Relaxed structures: Cu(111) on SnO2-ended BaSnO3(001) (cubic perovskite structure)

The metal film is strained to fit the substrate, and the learned potential PET-MAD placed it. DFT then relaxed the substrate's upper half and the film's two nearest planes, with the rest of the film rigid.

The substrate's slab alone (10 Ba, 30 O and 10 Sn atoms), relaxed in r2SCAN+rVV10:
50
Lattice="4.1183 8.2366 0 -8.2366 4.1183 0 0 0 25.6327" pbc="T T F"
O -2.059 2.059 5.5
O -6.177 6.178 5.5
O -2.059 6.178 5.5
O 2.059 6.178 5.5
O -2.059 10.296 5.5
Ba 0 0 5.596
Ba -4.118 4.118 5.596
Ba 0 4.118 5.596
Ba -4.118 8.236 5.596
Ba 0 8.236 5.596
O -4.118 2.059 7.538
Sn -2.059 2.059 7.538
O 0 2.059 7.538
O -6.178 4.118 7.538
O -2.059 4.118 7.538
O 2.059 4.118 7.538
Sn -6.178 6.177 7.538
O -4.118 6.177 7.538
Sn -2.059 6.177 7.538
O 0 6.177 7.538
Sn 2.059 6.177 7.538
O -2.059 8.237 7.538
O 2.059 8.237 7.538
O -4.118 10.296 7.538
Sn -2.059 10.296 7.538
O -2.059 2.059 9.612
O -6.178 6.177 9.612
O -2.059 6.177 9.612
O 2.059 6.177 9.612
O -2.06 10.295 9.612
Ba 0 0 9.662
Ba -4.119 4.118 9.662
Ba 0 4.118 9.662
Ba -4.119 8.236 9.662
Ba 0 8.236 9.662
Sn -2.06 2.058 11.629
Sn -6.178 6.177 11.629
Sn -2.06 6.177 11.629
Sn 2.058 6.177 11.629
Sn -2.06 10.295 11.629
O -0.001 2.058 11.654
O -6.178 4.117 11.653
O -2.06 4.117 11.653
O 2.058 4.117 11.653
O -4.119 6.176 11.654
O -0.001 6.176 11.654
O -2.06 8.236 11.653
O 2.059 8.236 11.653
O -4.119 10.294 11.654
O -0.001 10.294 11.654

The strained film alone (60 Cu atoms), relaxed in r2SCAN+rVV10:
60
Lattice="4.1183 8.2366 0 -8.2366 4.1183 0 0 0 25.6327" pbc="T T F"
Cu -3.19 2.059 13.958
Cu -0.72 2.883 13.958
Cu -5.112 3.706 13.958
Cu 1.751 3.706 13.958
Cu -2.641 4.53 13.958
Cu -7.034 5.353 13.958
Cu -0.17 5.353 13.958
Cu -4.563 6.177 13.958
Cu 2.301 6.177 13.958
Cu -2.092 7.001 13.958
Cu 0.379 7.824 13.958
Cu -4.014 8.648 13.958
Cu 2.85 8.648 13.958
Cu -1.543 9.472 13.958
Cu -3.465 11.119 13.958
Cu -0.253 1.483 15.975
Cu -2.175 3.13 15.975
Cu -6.568 3.954 15.975
Cu 0.296 3.954 15.975
Cu -4.097 4.777 15.975
Cu -1.626 5.601 15.975
Cu -6.019 6.425 15.975
Cu 0.845 6.425 15.975
Cu -3.548 7.248 15.975
Cu 3.316 7.248 15.975
Cu -1.077 8.072 15.975
Cu -5.47 8.896 15.975
Cu 1.394 8.896 15.975
Cu -2.999 9.719 15.975
Cu -0.528 10.543 15.975
Cu -1.711 1.736 18.005
Cu 0.76 2.56 18.005
Cu -3.633 3.383 18.005
Cu -8.025 4.207 18.005
Cu -1.162 4.207 18.005
Cu -5.554 5.031 18.005
Cu 1.309 5.031 18.005
Cu -3.083 5.854 18.005
Cu -0.612 6.678 18.005
Cu -5.005 7.502 18.005
Cu 1.859 7.502 18.005
Cu -2.534 8.325 18.005
Cu -0.063 9.149 18.005
Cu -4.456 9.973 18.005
Cu -1.985 10.796 18.005
Cu -3.175 2.011 20.061
Cu -0.704 2.834 20.061
Cu -5.097 3.658 20.061
Cu 1.767 3.658 20.061
Cu -2.626 4.482 20.061
Cu -7.019 5.305 20.061
Cu -0.155 5.305 20.061
Cu -4.548 6.129 20.061
Cu 2.316 6.129 20.061
Cu -2.077 6.953 20.061
Cu 0.394 7.776 20.061
Cu -3.999 8.6 20.061
Cu 2.865 8.6 20.061
Cu -1.528 9.424 20.061
Cu -3.45 11.071 20.061
